Relaxed structures: P213 CoSi(100) on Pnma BiF3(010)

3 cells of CoSi(100) on 2 of BiF3(010), with [010] along [001]; the film is strained by +3.3% and −0.1% in the plane and −0.9% along its normal. The learned potential PET-MAD placed the film on the substrate, for up to three pairs of terminations. DFT then relaxed up to 6 Å on each side of the interface, with the rest of the substrate held and the rest of the film rigid, and the same atoms of each slab alone.

The interface (24 Bi, 36 Co, 72 F and 36 Si atoms), relaxed in r2SCAN+rVV10:
168
Lattice="4.3694 0 0 0 13.5612 0 0 0 48" pbc="T T F"
F 3.867 1.042 6.941
F 2.676 4.439 6.943
F 3.867 7.823 6.941
F 2.676 11.219 6.943
Bi 2.583 2.595 8.228
Bi 3.962 5.985 8.222
Bi 2.583 9.376 8.228
Bi 3.962 12.766 8.222
F 1.877 0.024 8.285
F 0.305 3.409 8.28
F 1.877 6.805 8.285
F 0.305 10.19 8.28
F 3.914 1.081 9.568
F 2.639 4.474 9.566
F 3.914 7.862 9.568
F 2.639 11.254 9.566
F 1.773 2.291 10.536
F 0.413 5.68 10.541
F 1.773 9.072 10.536
F 0.413 12.46 10.541
Bi 0.294 0.844 11.838
F 4.074 3.293 11.845
Bi 1.883 4.236 11.84
F 2.485 6.684 11.846
Bi 0.294 7.625 11.838
F 4.074 10.074 11.845
Bi 1.883 11.017 11.84
F 2.485 13.465 11.846
F 1.758 2.28 13.154
F 0.427 5.67 13.154
F 1.758 9.06 13.154
F 0.427 12.45 13.154
F 3.943 1.111 14.126
F 2.611 4.501 14.126
F 3.943 7.891 14.126
F 2.611 11.282 14.126
F 1.885 0.097 15.426
Bi 2.48 2.506 15.426
F 0.3 3.488 15.426
Bi 4.074 5.897 15.426
F 1.885 6.878 15.426
Bi 2.48 9.287 15.426
F 0.3 10.268 15.426
Bi 4.074 12.677 15.426
F 3.943 1.111 16.727
F 2.611 4.501 16.727
F 3.943 7.891 16.727
F 2.611 11.282 16.727
F 1.758 2.28 17.699
F 0.427 5.67 17.699
F 1.758 9.06 17.699
F 0.427 12.45 17.699
Bi 0.295 0.884 19
F 4.069 3.293 19
Bi 1.89 4.274 19
F 2.485 6.683 19
Bi 0.295 7.664 19
F 4.069 10.074 19
Bi 1.89 11.055 19
F 2.485 13.464 19
F 1.758 2.28 20.3
F 0.427 5.67 20.3
F 1.758 9.06 20.3
F 0.427 12.45 20.3
F 3.943 1.111 21.272
F 2.611 4.501 21.272
F 3.943 7.891 21.272
F 2.611 11.282 21.272
F 1.859 0.113 22.539
Bi 4.06 5.881 22.495
F 1.917 6.862 22.531
Bi 2.503 2.473 22.607
F 0.266 3.5 22.573
Bi 2.455 9.337 22.558
F 0.272 10.216 22.621
Bi 4.108 12.76 22.648
F 3.876 1.082 23.814
F 2.451 11.334 23.847
F 2.659 4.582 23.925
F 4.002 7.81 23.896
F 1.711 2.483 24.781
F 1.835 8.931 24.838
F 0.455 5.653 24.912
F 0.313 12.385 25.013
F 4.104 9.92 25.755
Bi 0.254 7.617 26.008
Bi 1.946 4.211 26.068
F 2.535 6.743 26.111
Bi 1.675 11.086 26.057
F 4.194 3.425 26.398
F 2.147 13.173 26.884
Bi 4.329 1.066 27.117
F 2.067 2.249 27.243
F 0.368 5.825 27.553
F 2.263 9.034 27.786
F 0.247 11.173 27.826
Co 0.105 5.624 29.505
Si 2.26 9.39 29.464
Si 2.255 0.278 29.624
Co 0.037 1.103 29.605
Si 2.308 4.825 29.65
Co 0.076 10.29 29.61
Si 0.166 3.367 30.16
Si 0.2 7.959 30.187
Si 0.171 12.476 30.294
Co 2.318 2.506 30.447
Co 2.335 7.074 30.43
Co 2.32 11.589 30.468
Co 3.242 9.305 31.636
Co 3.229 0.263 31.734
Si 1.004 1.168 31.739
Co 3.285 4.795 31.668
Si 1.017 5.701 31.682
Si 1.007 10.196 31.696
Si 3.23 2.603 32.514
Si 3.228 7.13 32.506
Si 3.219 11.625 32.531
Co 1.083 3.516 32.566
Co 1.084 8.03 32.558
Co 1.082 12.544 32.595
Co 0.159 1.234 33.85
Co 0.167 5.758 33.825
Co 0.165 10.265 33.831
Si 2.388 0.339 33.902
Si 2.397 4.862 33.875
Si 2.397 9.373 33.874
Co 2.349 2.524 34.739
Si 0.212 3.43 34.689
Co 2.349 7.044 34.739
Si 0.212 7.95 34.689
Co 2.349 11.565 34.739
Si 0.212 12.47 34.689
Co 3.269 0.265 35.993
Si 1.036 1.173 36.044
Co 3.269 4.785 35.993
Si 1.036 5.693 36.044
Co 3.269 9.306 35.993
Si 1.036 10.213 36.044
Si 3.224 2.603 36.848
Si 3.224 7.123 36.848
Si 3.224 11.643 36.848
Co 1.085 3.502 36.891
Co 1.085 8.022 36.891
Co 1.085 12.543 36.891
Co 0.162 1.248 38.128
Co 0.162 5.768 38.128
Co 0.162 10.288 38.128
Si 2.382 0.344 38.212
Si 2.382 4.865 38.212
Si 2.382 9.385 38.212
Co 2.359 2.523 38.999
Si 0.205 3.435 39.003
Co 2.359 7.044 38.999
Si 0.205 7.955 39.003
Co 2.359 11.564 38.999
Si 0.205 12.476 39.003
Co 3.268 0.32 40.276
Co 3.268 4.84 40.276
Co 3.268 9.36 40.276
Si 1.045 1.194 40.519
Si 1.045 5.714 40.519
Si 1.045 10.235 40.519
Si 3.297 2.636 41.115
Co 1.094 3.451 41.053
Si 3.297 7.156 41.115
Co 1.094 7.971 41.053
Si 3.297 11.677 41.115
Co 1.094 12.492 41.053

The strained slab of P213 CoSi(100) alone (36 Co and 36 Si atoms), relaxed in r2SCAN+rVV10:
72
Lattice="4.3694 0 0 0 13.5612 0 0 0 25.6" pbc="T T F"
Si 2.31 0.284 7.059
Co 0.144 1.107 7.1
Si 2.31 4.804 7.059
Co 0.144 5.627 7.101
Si 2.31 9.325 7.059
Co 0.144 10.148 7.101
Si 0.201 3.362 7.631
Si 0.201 7.882 7.631
Si 0.201 12.402 7.631
Co 2.351 2.496 7.855
Co 2.351 7.016 7.855
Co 2.351 11.537 7.855
Co 3.26 0.185 9.138
Co 3.26 4.705 9.138
Co 3.26 9.226 9.138
Si 1.047 1.092 9.162
Si 1.047 5.612 9.162
Si 1.047 10.133 9.162
Si 3.244 2.518 9.945
Si 3.244 7.038 9.945
Si 3.244 11.559 9.945
Co 1.094 3.419 10.003
Co 1.094 7.939 10.003
Co 1.094 12.459 10.003
Si 2.406 0.254 11.322
Co 0.179 1.152 11.274
Si 2.406 4.774 11.322
Co 0.179 5.672 11.274
Si 2.406 9.294 11.322
Co 0.179 10.193 11.274
Si 0.226 3.352 12.124
Si 0.226 7.872 12.124
Si 0.226 12.392 12.124
Co 2.363 2.446 12.174
Co 2.363 6.966 12.174
Co 2.363 11.487 12.174
Co 3.283 0.187 13.428
Co 3.283 4.707 13.428
Co 3.283 9.228 13.428
Si 1.049 1.095 13.479
Si 1.049 5.615 13.479
Si 1.049 10.135 13.479
Si 3.238 2.525 14.283
Co 1.099 3.424 14.326
Si 3.238 7.045 14.283
Co 1.099 7.944 14.326
Si 3.238 11.566 14.283
Co 1.099 12.465 14.326
Si 2.396 0.267 15.648
Co 0.176 1.17 15.563
Si 2.396 4.787 15.648
Co 0.176 5.69 15.563
Si 2.396 9.307 15.648
Co 0.176 10.21 15.563
Co 2.373 2.445 16.435
Si 0.219 3.357 16.439
Co 2.373 6.966 16.435
Si 0.219 7.877 16.439
Co 2.373 11.486 16.435
Si 0.219 12.398 16.439
Co 3.282 0.242 17.712
Co 3.282 4.762 17.712
Co 3.282 9.282 17.712
Si 1.059 1.116 17.955
Si 1.059 5.636 17.955
Si 1.059 10.157 17.955
Co 1.108 3.373 18.489
Co 1.108 7.893 18.489
Co 1.108 12.414 18.489
Si 3.311 2.558 18.551
Si 3.311 7.079 18.551
Si 3.311 11.599 18.551
